Relaxed structures from a DFT study of a Si dangling bond (backed by two Ge and one Si) near the interface of HfO2/SiO2 on Si0.75Ge0.25(001) strained to Si

They can include metastable forms and reference structures, such as a clean host or a free molecule. Learned potentials proposed many of the starting structures, and made any amorphous part.

A reaction's end (Ge22H5Hf33O130Si100, charge -1), relaxed in r2SCAN:
290
Lattice="10.8885 0 0 0 10.8885 0 1.0626 -0.3853 38.1647" pbc="T T T"
O 2.866 2.708 0.068
O 8.314 8.125 0.124
Si 9.14 3.603 0.171
Si 4.045 3.833 0.236
Si 9.462 9.277 0.218
Si 1.58 1.734 0.339
Si 2.033 7.118 0.31
Si 4.105 9.444 0.34
Si 7.221 6.958 0.421
Si 7.54 1.859 0.495
Si 0.238 8.143 1.505
Ge 2.818 0.074 1.592
Si 8.494 0.061 1.63
Si 5.679 2.765 1.617
Si 3.053 5.499 1.627
Ge 5.601 8.169 1.647
Ge 10.849 2.788 1.655
Ge 8.336 5.302 1.662
Ge 1.504 4.181 2.94
Si 9.784 6.756 2.926
Si 4.289 1.395 2.959
Si 1.512 9.516 2.987
Ge 7.024 9.613 2.975
Si 9.775 1.305 3.137
Si 6.919 4.101 3.113
Si 4.326 6.791 3.107
Ge 2.898 2.747 4.344
Ge 8.399 8.14 4.333
Si 5.608 0.041 4.374
Si 8.342 2.709 4.396
Si 0.19 5.495 4.408
Si 2.904 8.186 4.37
Si 0.239 -0.042 4.462
Si 5.642 5.46 4.508
Si 6.977 1.37 5.741
Si 1.551 6.836 5.743
Si 1.573 1.365 5.796
Si 4.236 4.105 5.775
Si 9.722 4.088 5.762
Si 7.03 6.823 5.815
Si 4.278 9.543 5.763
Si 9.731 9.509 5.762
Ge 8.347 -0.004 7.126
Ge 5.598 2.712 7.128
Si 2.955 0.039 7.157
Si 11.082 2.729 7.152
Ge 2.891 5.476 7.16
Si 8.4 5.464 7.16
Ge 11.058 8.137 7.159
Si 5.649 8.189 7.16
Si 9.725 1.364 8.518
Si 1.528 4.098 8.545
Ge 6.985 4.113 8.529
Si 4.304 6.815 8.539
Ge 1.558 9.559 8.531
Si 4.285 1.365 8.578
Si 9.713 6.79 8.591
Si 6.999 9.532 8.557
Si 5.68 0.023 9.93
Si 11.027 -0.005 9.903
Ge 8.344 2.693 9.942
Si 2.937 2.786 9.895
Si 11.082 5.44 9.948
Si 5.621 5.462 9.938
Si 8.351 8.177 9.938
Ge 2.951 8.171 9.95
Si 1.543 1.388 11.129
Si 9.689 4.104 11.283
Si 1.551 6.8 11.325
Si 6.974 6.822 11.284
Si 9.686 9.537 11.348
Si 4.361 9.556 11.286
Si 6.991 1.337 11.395
Si 4.299 4.107 11.353
Ge 2.946 0.099 12.509
Ge 11.046 2.651 12.545
Si 2.966 5.525 12.703
Ge 8.322 5.467 12.693
Ge 5.671 8.182 12.747
Si 11.086 8.173 12.681
Si 8.327 -0.031 12.797
Si 5.649 2.724 12.761
Ge 1.553 4.063 13.889
Si 1.634 9.587 13.881
Si 4.277 1.323 14.078
Si 9.759 1.31 14.069
Si 9.733 6.84 14.079
Si 6.973 4.093 14.164
Si 4.227 6.9 14.19
Ge 7.025 9.514 14.35
Si 2.632 2.493 15.236
Si 10.907 5.202 15.235
Si 0.536 0.169 15.305
Si 8.701 2.96 15.324
Si 3.249 8.76 15.356
Si 5.044 10.408 15.402
Si 5.832 5.749 15.452
Si 8.244 7.823 15.629
O 1.56 1.367 15.756
O 9.806 4.093 15.812
O 7.055 6.74 15.902
H 0.784 5.811 16.344
O 3.064 3.29 16.587
O 8.168 2.188 16.669
O 11.179 10.24 16.718
H 5.279 -0.05 16.812
O 2.467 8.643 16.834
O 5.113 5.396 16.879
O 8.893 8.062 17.13
Si 1.268 9.356 17.685
Si 2.593 3.368 18.129
O 6.473 3.541 18.071
Si 7.859 2.707 18.167
O 1.068 3.963 18.245
O 10.029 5.899 18.177
Si 5.312 4.645 18.284
Si 9.782 7.49 18.367
O 11.213 8.242 18.39
O 9.227 3.454 18.665
O 2.682 1.892 18.76
O 3.825 4.209 18.803
Si 10.502 4.477 18.817
O 1.953 10.255 18.848
O 7.456 1.487 19.127
O 5.944 5.573 19.457
Si 2.061 0.746 19.694
O 9.001 7.735 19.8
O 0.56 1.268 20.061
O 6.664 10.064 20.152
Si 7.529 0.541 20.42
O 10.729 4.72 20.391
O 9.123 0.248 20.618
O 2.921 0.559 21.046
Si 6.389 5.183 20.968
Si 10.387 1.025 21.229
O 7.833 4.523 21.239
Si 9.197 7.985 21.393
Hf 5.999 8.792 21.483
O 5.285 4.151 21.6
O 6.389 6.655 21.674
O 7.067 1.211 21.808
O 3.251 5.749 21.829
O 10.37 8.944 21.755
Hf 9.718 4.456 21.998
O 4.146 8.221 22.039
O 10.03 2.41 22.072
O 9.322 6.573 22.243
O 7.859 8.567 22.224
O 2.855 3.131 22.332
O 1.549 7.686 22.32
Si 3.89 4.357 22.357
O 11.041 0.272 22.509
Si 3.014 7.177 22.536
O 5.39 10.271 22.743
Hf 3.149 1.024 22.956
O 11.294 4.806 23.313
Hf 0.693 9.224 23.296
Hf 7.585 6.632 23.502
O 2.585 9.943 23.456
Hf 6.579 0.844 23.7
O 4.904 1.952 23.748
O 1.591 1.804 23.899
O 3.841 4.594 24.014
O 6.473 5.003 23.979
Hf 10.436 1.53 24.134
O 8.862 4.857 24.117
O 8.41 1.972 24.169
O 3.351 7.202 24.21
O 5.882 7.612 24.202
Hf 1.847 3.819 24.342
Hf 4.439 9.189 24.297
O 11.465 7.817 24.829
Hf 10.432 6.022 24.905
O 10.636 10.589 24.901
O 8.736 7.445 24.953
Hf 5.042 5.915 25.149
O 6.224 10.142 25.055
O 3.719 0.327 25.216
Hf 7.503 3.599 25.177
O 11.002 3.066 25.425
O 1.385 5.471 25.634
O 6.583 1.664 25.708
Hf 4.544 2.188 25.889
O 2.72 3 26.064
O 5.589 4.002 26.085
Hf 2.161 7.306 26.182
O 3.719 8.764 26.197
O 6.706 6.26 26.481
O 3.764 6.013 26.671
O 8.604 9.762 26.689
O 9.794 5.987 26.777
Hf 6.818 -0.251 26.923
O 1.457 0.766 27.004
Hf 8.304 7.578 26.952
O 1.282 9.109 27.034
Hf 10.522 10.411 26.962
O 8 3.749 27.065
Hf 3.018 10.464 27.073
O 9.924 1.444 27.193
Hf 0.942 2.704 27.332
O 4.697 0.873 27.509
O 6.494 8.805 27.709
Hf 6.517 4.906 28.056
O 1.959 6.9 28.239
O 9.974 7.936 28.188
O 7.271 1.13 28.349
O 10.392 3.907 28.364
Hf 8.882 2.486 28.549
O 2.246 3.781 28.482
O 4.914 3.66 28.604
Hf 3.385 5.459 28.665
O 8.023 6.17 28.711
Hf 9.954 5.841 28.93
O 5.233 6.376 29.007
O 2.764 9.729 29.033
O 10.62 10.326 29.035
Hf 0.833 8.501 29.149
Hf 5.608 1.88 29.374
O 0.92 1.859 29.498
Hf 5.774 8.318 29.544
O 7.309 3.465 29.566
O 5.426 10.486 29.815
O 3.731 1.509 30.04
O 11.076 6.918 30.272
O 9.283 1.87 30.434
Hf 2.348 2.959 30.372
O 2.911 5.092 30.544
O 7.39 8.2 30.518
Hf 3.623 10.37 30.677
Hf 10.898 0.477 30.756
O 9.542 4.657 30.904
O 4.4 8.463 31.017
O 0.894 9.347 31.052
O 5.845 2.508 31.392
Hf 7.935 3.233 31.576
O 1.943 0.853 31.743
O 1.047 3.675 31.82
Si 10.566 4.485 32.14
Si 7.712 8.383 32.094
O 3.493 3.364 32.236
O 7.063 4.916 32.226
Hf 11.162 7.853 32.321
O 9.874 0.082 32.437
O 2.391 7.195 32.397
O 9.168 7.81 32.353
O 7.465 9.927 32.472
Hf 2.507 5.169 32.637
Si 4.828 2.587 32.675
O 7.786 1.672 32.763
O 11.234 5.799 32.792
O 3.203 9.824 32.816
O 6.487 7.573 32.891
O 4.261 1.089 32.999
Si 8.401 0.226 33.092
Si 2.742 0.46 33.137
O 4.715 5.929 33.093
Hf 4.058 7.941 33.09
O 9.734 3.571 33.223
Si 6.366 5.921 33.249
O 5.436 3.293 34.007
O 11.178 8.719 34.093
O 1.919 0.744 34.45
O 2.453 5.222 34.589
O 8.248 0.044 34.709
O 7.175 5.835 34.655
Si 9.953 3.402 34.922
O 3.408 7.658 34.935
O 11.477 2.809 35.174
O 3.469 2.505 35.443
O 8.703 2.5 35.358
O 9.627 4.907 35.4
O 9.251 7.456 35.389
Si 5.093 2.757 35.537
Si 10.741 8.137 35.534
Si 1.937 1.915 35.599
Si 8.479 6.047 35.624
Si 2.453 6.494 35.592
Si 7.774 1.214 35.731
O 6.154 1.511 35.653
O 11.824 6.984 35.872
O 5.427 3.755 36.781
O 10.796 9.207 36.777
O 1.904 1.151 37.022
O 2.935 5.976 37.041
H 2.216 3.916 37.12
O 7.853 5.987 37.114
O 8.1 0.776 37.232
H 1.504 3.756 37.294
H 5.826 9.645 37.307
O 4.04 7.983 38.013

A reaction's end (Ge22H5Hf33O130Si100, charge -1), relaxed in HSE06:
290
Lattice="10.8885 0 0 0 10.8885 0 1.0626 -0.3853 38.1647" pbc="T T T"
O 2.891 2.657 0.116
Si 4.076 3.766 0.2
O 8.342 8.087 0.19
Si 9.491 9.236 0.228
Si 1.628 1.632 0.262
Si 2.025 7.039 0.306
Si 4.102 9.359 0.317
Si 7.22 6.944 0.421
Si 7.541 1.772 0.494
Si 9.162 3.534 0.478
Si 0.272 8.11 1.519
Ge 2.846 0.013 1.575
Si 5.701 2.719 1.616
Si 3.099 5.444 1.603
Si 8.533 0.016 1.65
Ge 0.11 2.689 1.698
Ge 8.324 5.341 1.74
Ge 5.612 8.139 1.659
Si 4.321 1.328 2.951
Ge 1.573 4.158 2.958
Si 9.831 6.749 2.96
Si 1.544 9.479 2.995
Ge 7.041 9.58 2.985
Si 6.934 4.043 3.137
Si 4.346 6.744 3.103
Si 9.804 1.268 3.158
Ge 2.949 2.703 4.344
Ge 8.428 8.121 4.348
Si 5.635 0.003 4.386
Si 8.376 2.674 4.418
Si 0.228 5.456 4.416
Si 2.934 8.146 4.372
Si 5.669 5.428 4.513
Si 0.278 10.814 4.471
Si 7.003 1.333 5.75
Si 1.583 6.805 5.747
Si 1.611 1.337 5.799
Si 4.273 4.067 5.779
Si 9.757 4.06 5.771
Si 7.06 6.793 5.819
Si 4.305 9.505 5.768
Si 9.762 9.487 5.771
Ge 8.377 -0.031 7.135
Ge 5.632 2.682 7.136
Si 2.986 0.008 7.158
Si 0.23 2.699 7.154
Ge 2.925 5.444 7.159
Si 8.432 5.438 7.162
Ge 0.201 8.11 7.161
Si 5.678 8.158 7.163
Si 9.757 1.34 8.521
Si 1.559 4.072 8.546
Ge 7.016 4.089 8.532
Si 4.335 6.787 8.54
Ge 1.587 9.535 8.533
Si 4.311 1.337 8.58
Si 9.741 6.766 8.593
Si 7.026 9.503 8.558
Si 5.708 -0.002 9.928
Si 11.054 -0.029 9.902
Ge 8.375 2.67 9.943
Si 2.965 2.762 9.894
Si 5.649 5.438 9.936
Si 11.113 5.417 9.944
Ge 2.981 8.147 9.949
Si 8.378 8.153 9.936
Si 1.567 1.367 11.124
Si 4.324 4.086 11.349
Si 9.717 4.087 11.278
Si 1.578 6.779 11.32
Si 6.998 6.801 11.277
Si 4.39 9.536 11.283
Si 9.712 9.516 11.343
Si 7.015 1.315 11.391
Ge 2.974 0.083 12.504
Ge 11.069 2.63 12.538
Si 2.997 5.512 12.695
Ge 8.346 5.45 12.685
Ge 5.698 8.163 12.741
Si 11.111 8.153 12.672
Si 8.353 -0.052 12.788
Si 5.674 2.706 12.755
Ge 1.577 4.051 13.871
Si 1.657 9.57 13.867
Si 4.299 1.311 14.073
Si 9.776 1.294 14.061
Si 9.754 6.828 14.069
Si 6.993 4.081 14.152
Si 4.251 6.89 14.184
Ge 7.05 9.495 14.338
Si 2.65 2.484 15.227
Si 10.923 5.186 15.216
Si 0.559 0.154 15.286
Si 8.714 2.944 15.314
Si 3.272 8.753 15.346
Si 5.856 5.738 15.447
Si 5.07 10.394 15.385
Si 8.269 7.811 15.624
O 1.579 1.354 15.716
O 9.82 4.077 15.77
O 7.083 6.726 15.878
H 0.792 5.787 16.332
O 3.054 3.284 16.578
O 8.179 2.187 16.659
O 11.208 10.234 16.696
H 5.311 -0.072 16.793
O 2.497 8.654 16.822
O 5.136 5.391 16.867
O 8.915 8.059 17.117
Si 1.295 9.363 17.676
O 6.486 3.542 18.05
Si 2.593 3.375 18.124
Si 7.872 2.712 18.159
O 1.078 3.985 18.244
O 10.053 5.913 18.172
Si 5.327 4.643 18.278
Si 9.805 7.501 18.364
O 11.239 8.247 18.364
O 9.236 3.474 18.633
O 2.667 1.903 18.753
O 3.837 4.207 18.778
Si 10.51 4.491 18.82
O 1.967 10.269 18.834
O 7.471 1.5 19.122
O 5.952 5.566 19.45
Si 2.057 0.755 19.694
O 9.036 7.764 19.79
O 11.439 1.256 20.054
O 6.652 10.089 20.149
Si 7.523 0.557 20.422
O 10.714 4.723 20.389
O 9.115 0.267 20.624
O 2.917 0.586 21.039
Si 6.381 5.206 20.974
Si 10.381 1.04 21.232
O 7.819 4.544 21.25
Si 9.2 8.006 21.391
Hf 5.984 8.819 21.489
O 5.269 4.191 21.607
O 6.38 6.682 21.66
O 7.057 1.229 21.802
O 3.235 5.784 21.843
O 10.363 8.961 21.781
Hf 9.706 4.478 22.008
O 4.134 8.247 21.996
O 10.03 2.428 22.063
O 9.312 6.59 22.228
O 7.856 8.58 22.204
O 2.853 3.168 22.34
O 1.548 7.724 22.335
Si 3.878 4.397 22.37
O 11.035 0.295 22.512
Si 3.014 7.22 22.539
O 5.391 10.291 22.756
Hf 3.138 1.056 22.953
O 11.273 4.824 23.32
Hf 0.695 9.258 23.311
Hf 7.578 6.67 23.497
O 2.592 9.978 23.458
Hf 6.575 0.876 23.701
O 4.888 1.966 23.745
O 1.584 1.839 23.888
O 3.832 4.634 24.02
O 6.468 5.048 23.99
Hf 10.434 1.565 24.133
O 8.851 4.894 24.11
O 8.403 2.01 24.166
O 3.358 7.254 24.21
O 5.876 7.651 24.191
Hf 4.437 9.239 24.328
Hf 1.838 3.852 24.355
O 11.46 7.858 24.844
Hf 10.422 6.062 24.905
O 8.726 7.471 24.95
O 10.636 10.631 24.906
O 6.23 10.186 25.064
O 3.721 0.349 25.239
Hf 7.49 3.638 25.186
Hf 5.039 5.952 25.158
O 11.004 3.085 25.428
O 1.374 5.512 25.624
O 6.574 1.711 25.693
Hf 4.534 2.215 25.882
O 2.713 3.03 26.061
O 5.578 4.037 26.082
Hf 2.159 7.339 26.197
O 3.712 8.801 26.217
O 6.686 6.312 26.493
O 3.753 6.047 26.676
O 8.607 9.788 26.698
O 9.78 6.029 26.77
Hf 6.829 -0.209 26.934
O 1.461 0.792 27.014
Hf 8.303 7.611 26.963
Hf 10.529 10.45 26.968
O 7.978 3.795 27.072
O 1.293 9.145 27.057
Hf 3.019 10.493 27.121
O 9.922 1.476 27.213
Hf 0.937 2.731 27.348
O 4.7 0.924 27.514
O 6.482 8.877 27.749
Hf 6.512 4.962 28.072
O 1.961 6.932 28.244
O 9.982 7.962 28.19
O 10.385 3.947 28.346
O 7.262 1.176 28.351
O 2.238 3.814 28.489
Hf 8.873 2.535 28.559
O 4.909 3.733 28.621
Hf 3.39 5.485 28.677
O 8.022 6.221 28.702
Hf 9.953 5.881 28.929
O 5.209 6.449 29.023
O 10.63 10.351 29.029
O 2.784 9.782 29.083
Hf 0.842 8.536 29.158
Hf 5.592 1.919 29.373
O 0.907 1.901 29.487
O 7.297 3.505 29.568
Hf 5.725 8.4 29.579
O 5.405 10.559 29.857
O 3.71 1.568 30.03
O 11.072 6.954 30.273
O 9.277 1.915 30.433
Hf 2.326 2.995 30.382
O 7.342 8.243 30.538
O 2.89 5.108 30.552
Hf 10.894 0.507 30.743
Hf 3.614 10.458 30.766
O 9.524 4.714 30.851
O 4.392 8.56 31.107
O 0.874 9.371 31.053
O 5.837 2.534 31.384
Hf 7.908 3.264 31.589
O 1.912 0.877 31.744
O 1.01 3.709 31.819
Si 10.53 4.534 32.097
Si 7.676 8.402 32.111
O 7.022 4.949 32.245
O 3.488 3.392 32.263
O 9.134 7.829 32.349
Hf 11.125 7.883 32.315
O 9.854 0.051 32.378
O 2.355 7.222 32.422
O 7.435 9.936 32.519
Hf 2.485 5.191 32.641
O 7.793 1.669 32.741
Si 4.815 2.577 32.664
O 11.199 5.827 32.775
O 4.227 1.062 32.862
O 6.46 7.596 32.91
O 3.099 9.865 32.925
Si 8.412 0.23 33.067
O 9.608 3.645 33.134
O 4.67 5.973 33.117
Si 2.673 0.534 33.196
Hf 3.979 7.993 33.155
Si 6.316 5.955 33.257
O 5.507 3.208 33.99
O 11.138 8.697 34.115
O 1.875 0.979 34.455
O 2.397 5.193 34.588
O 8.375 0.064 34.69
O 7.096 5.877 34.685
Si 9.837 3.415 34.821
O 3.346 7.609 34.998
O 11.241 2.734 35.092
O 3.644 2.264 35.426
O 8.563 2.59 35.357
O 9.542 4.915 35.361
O 9.198 7.469 35.428
Si 5.177 2.637 35.515
Si 10.705 8.113 35.544
Si 8.422 6.057 35.616
Si 2.385 6.434 35.615
Si 7.829 1.195 35.702
O 6.214 1.381 35.658
Si 1.95 2.119 35.744
O 11.762 6.943 35.896
H 1.951 3.341 36.579
O 5.52 3.641 36.777
O 10.785 9.17 36.801
O 1.964 0.97 37.003
O 2.821 5.878 37.076
O 7.847 5.971 37.134
O 8.218 0.756 37.199
H 10.643 3.581 37.298
H 5.829 9.557 37.288
O 4.058 7.877 38.003

A reaction's end (Ge22H5Hf33O130Si100, charge -1), relaxed in HSE06:
290
Lattice="10.8885 0 0 0 10.8885 0 1.0626 -0.3853 38.1647" pbc="T T T"
O 2.873 2.696 0.095
Si 9.137 3.594 0.171
O 8.317 8.121 0.152
Si 9.465 9.268 0.232
Si 4.047 3.82 0.251
Si 2.031 7.112 0.318
Si 4.1 9.434 0.347
Si 1.583 1.727 0.353
Si 7.222 6.954 0.436
Si 7.541 1.854 0.51
Si 0.24 8.133 1.517
Ge 2.818 0.066 1.603
Si 8.495 0.054 1.638
Si 5.681 2.756 1.632
Si 3.053 5.492 1.633
Ge 10.841 2.783 1.66
Ge 8.337 5.289 1.669
Ge 5.598 8.163 1.656
Ge 1.5 4.176 2.942
Si 9.784 6.746 2.93
Si 4.291 1.385 2.968
Si 1.51 9.508 2.996
Ge 7.021 9.609 2.98
Si 9.774 1.297 3.145
Si 6.918 4.095 3.123
Si 4.323 6.782 3.115
Ge 2.896 2.741 4.344
Ge 8.398 8.132 4.332
Si 5.607 0.034 4.38
Si 8.342 2.703 4.399
Si 0.188 5.488 4.412
Si 2.904 8.18 4.374
Si 5.642 5.455 4.514
Si 0.24 10.84 4.467
Si 6.976 1.365 5.74
Si 1.55 6.831 5.742
Si 1.573 1.36 5.798
Si 4.234 4.099 5.774
Si 9.722 4.082 5.763
Si 7.03 6.819 5.817
Si 4.277 9.537 5.765
Si 9.729 9.503 5.76
Ge 8.346 -0.009 7.122
Ge 5.596 2.707 7.125
Si 11.082 2.724 7.149
Si 2.955 0.036 7.154
Ge 2.889 5.472 7.156
Si 8.4 5.46 7.157
Ge 11.057 8.132 7.156
Si 5.649 8.185 7.159
Si 9.725 1.359 8.513
Si 1.527 4.093 8.54
Ge 6.984 4.109 8.524
Si 4.305 6.811 8.534
Ge 1.558 9.556 8.527
Si 4.283 1.361 8.576
Si 9.712 6.785 8.588
Si 6.998 9.528 8.553
Si 5.68 0.019 9.924
Si 11.025 -0.008 9.895
Ge 8.344 2.688 9.935
Si 2.936 2.784 9.887
Si 11.083 5.436 9.941
Si 5.619 5.459 9.929
Ge 2.952 8.168 9.944
Si 8.35 8.174 9.929
Si 1.54 1.385 11.116
Si 4.297 4.105 11.343
Si 9.689 4.103 11.272
Si 1.551 6.797 11.316
Si 6.971 6.82 11.269
Si 9.685 9.534 11.337
Si 4.363 9.553 11.278
Si 6.989 1.333 11.388
Ge 2.946 0.099 12.495
Ge 11.044 2.646 12.532
Si 5.646 2.723 12.748
Si 2.97 5.528 12.691
Ge 8.319 5.467 12.675
Ge 5.673 8.179 12.737
Si 11.083 8.171 12.667
Si 8.327 -0.036 12.784
Ge 1.554 4.063 13.869
Si 1.634 9.584 13.863
Si 4.275 1.322 14.064
Si 9.755 1.306 14.055
Si 6.971 4.094 14.142
Si 9.728 6.84 14.062
Si 4.23 6.899 14.18
Ge 7.027 9.509 14.336
Si 2.629 2.492 15.219
Si 10.898 5.198 15.209
Si 0.538 0.168 15.283
Si 8.693 2.959 15.303
Si 3.251 8.762 15.335
Si 5.838 5.747 15.44
Si 5.044 10.405 15.378
Si 8.245 7.821 15.619
O 1.556 1.367 15.723
O 9.795 4.092 15.774
O 7.058 6.739 15.883
H 0.764 5.801 16.328
O 8.157 2.198 16.65
O 3.049 3.284 16.575
O 11.189 10.245 16.697
H 5.279 -0.058 16.788
O 2.476 8.653 16.814
O 5.131 5.384 16.866
O 8.896 8.057 17.118
Si 1.277 9.364 17.664
Si 2.586 3.373 18.116
O 6.468 3.526 18.077
Si 7.862 2.707 18.152
O 1.068 3.977 18.238
O 10.043 5.911 18.177
Si 5.314 4.637 18.275
Si 9.791 7.499 18.356
O 11.221 8.253 18.365
O 9.224 3.469 18.634
O 2.664 1.902 18.754
O 3.823 4.208 18.78
Si 10.501 4.484 18.808
O 1.958 10.263 18.828
O 7.482 1.483 19.114
O 5.94 5.561 19.452
Si 2.054 0.748 19.682
O 9.024 7.751 19.792
O 11.438 1.249 20.055
O 6.66 10.071 20.139
Si 7.528 0.542 20.411
O 10.711 4.705 20.383
O 9.116 0.245 20.628
O 2.915 0.571 21.031
Si 6.378 5.182 20.966
Si 10.383 1.02 21.228
O 7.817 4.526 21.25
Si 9.196 7.982 21.389
Hf 5.994 8.791 21.463
O 5.27 4.162 21.602
O 6.374 6.655 21.666
O 7.056 1.212 21.793
O 3.241 5.76 21.838
O 10.356 8.937 21.788
Hf 9.707 4.455 21.995
O 4.149 8.226 22.038
O 10.03 2.405 22.068
O 9.31 6.566 22.229
O 7.85 8.553 22.204
O 2.849 3.147 22.338
O 1.555 7.704 22.322
Si 3.881 4.37 22.363
O 11.04 0.272 22.507
Si 3.015 7.19 22.54
O 5.412 10.255 22.742
Hf 3.132 1.033 22.941
O 11.273 4.8 23.318
Hf 0.697 9.232 23.304
O 2.594 9.955 23.45
Hf 7.576 6.632 23.493
Hf 6.576 0.847 23.687
O 4.888 1.934 23.737
O 1.583 1.817 23.887
O 3.836 4.602 24.016
O 6.468 5.009 23.989
Hf 10.435 1.54 24.126
O 8.852 4.863 24.112
O 8.404 1.98 24.166
O 3.351 7.214 24.211
O 5.879 7.608 24.21
Hf 1.84 3.827 24.348
Hf 4.443 9.196 24.298
O 11.461 7.824 24.831
Hf 10.423 6.028 24.902
O 8.728 7.436 24.948
O 10.64 10.607 24.904
O 6.222 10.155 25.057
O 3.712 0.326 25.229
Hf 7.495 3.605 25.184
Hf 5.041 5.915 25.159
O 11.005 3.061 25.429
O 1.376 5.481 25.623
O 6.573 1.676 25.688
Hf 4.535 2.182 25.875
O 2.714 3.002 26.058
O 5.582 4.003 26.09
Hf 2.158 7.311 26.184
O 3.709 8.771 26.195
O 6.701 6.262 26.492
O 3.755 6.021 26.675
O 8.609 9.764 26.689
O 9.788 5.994 26.776
Hf 6.825 -0.245 26.922
O 1.459 0.768 27.018
Hf 8.305 7.575 26.952
O 1.282 9.115 27.041
Hf 10.528 10.424 26.964
O 7.986 3.75 27.074
Hf 3.018 10.465 27.084
O 9.93 1.452 27.21
Hf 0.939 2.704 27.339
O 4.697 0.888 27.506
O 6.504 8.819 27.718
Hf 6.517 4.914 28.068
O 1.954 6.901 28.237
O 9.975 7.928 28.191
O 7.264 1.141 28.342
O 10.387 3.912 28.367
O 2.246 3.779 28.487
Hf 8.877 2.493 28.556
O 4.917 3.679 28.628
Hf 3.384 5.46 28.668
O 8.025 6.175 28.712
Hf 9.956 5.849 28.929
O 5.225 6.392 29.009
O 2.768 9.727 29.043
O 10.623 10.323 29.035
Hf 0.831 8.503 29.151
Hf 5.605 1.885 29.377
O 0.919 1.864 29.514
O 7.309 3.465 29.578
Hf 5.777 8.331 29.552
O 5.42 10.492 29.81
O 3.733 1.514 30.047
O 11.073 6.922 30.273
O 9.274 1.861 30.433
Hf 2.349 2.964 30.378
O 2.899 5.09 30.543
O 7.388 8.216 30.531
Hf 3.625 10.378 30.686
Hf 10.893 0.475 30.758
O 9.552 4.639 30.929
O 4.414 8.482 31.034
O 0.882 9.346 31.052
O 5.853 2.498 31.404
Hf 7.94 3.232 31.587
O 1.945 0.843 31.749
O 1.062 3.674 31.838
Si 7.721 8.391 32.102
O 3.509 3.375 32.23
Si 10.579 4.476 32.161
O 7.069 4.911 32.249
Hf 11.165 7.851 32.326
O 9.878 0.086 32.442
O 2.404 7.199 32.405
O 9.175 7.817 32.351
O 7.476 9.93 32.49
Hf 2.518 5.175 32.641
Si 4.831 2.586 32.679
O 7.803 1.675 32.775
O 11.248 5.798 32.788
O 3.209 9.829 32.825
O 6.504 7.575 32.899
O 4.254 1.094 32.999
Si 8.411 0.23 33.104
Si 2.741 0.461 33.145
O 4.732 5.943 33.104
Hf 4.066 7.946 33.103
O 9.76 3.571 33.254
Si 6.38 5.928 33.261
O 5.429 3.282 34.019
O 11.174 8.709 34.102
O 1.923 0.751 34.457
O 2.464 5.234 34.59
O 8.258 0.045 34.719
O 7.185 5.845 34.667
O 3.423 7.66 34.947
Si 9.968 3.399 34.951
O 11.49 2.808 35.204
O 8.725 2.488 35.378
O 9.623 4.899 35.426
O 9.265 7.446 35.406
O 3.478 2.493 35.464
Si 5.099 2.745 35.549
Si 10.75 8.131 35.546
Si 1.947 1.909 35.617
Si 8.485 6.046 35.642
Si 2.466 6.498 35.599
Si 7.786 1.211 35.744
O 6.168 1.509 35.656
O 11.841 6.99 35.88
O 5.431 3.733 36.799
O 10.8 9.194 36.794
O 1.917 1.136 37.034
O 2.934 5.972 37.049
H 2.22 3.902 37.149
O 7.853 5.994 37.127
O 8.095 0.775 37.247
H 1.51 3.728 37.323
H 5.817 9.633 37.312
O 4.032 7.978 38.026
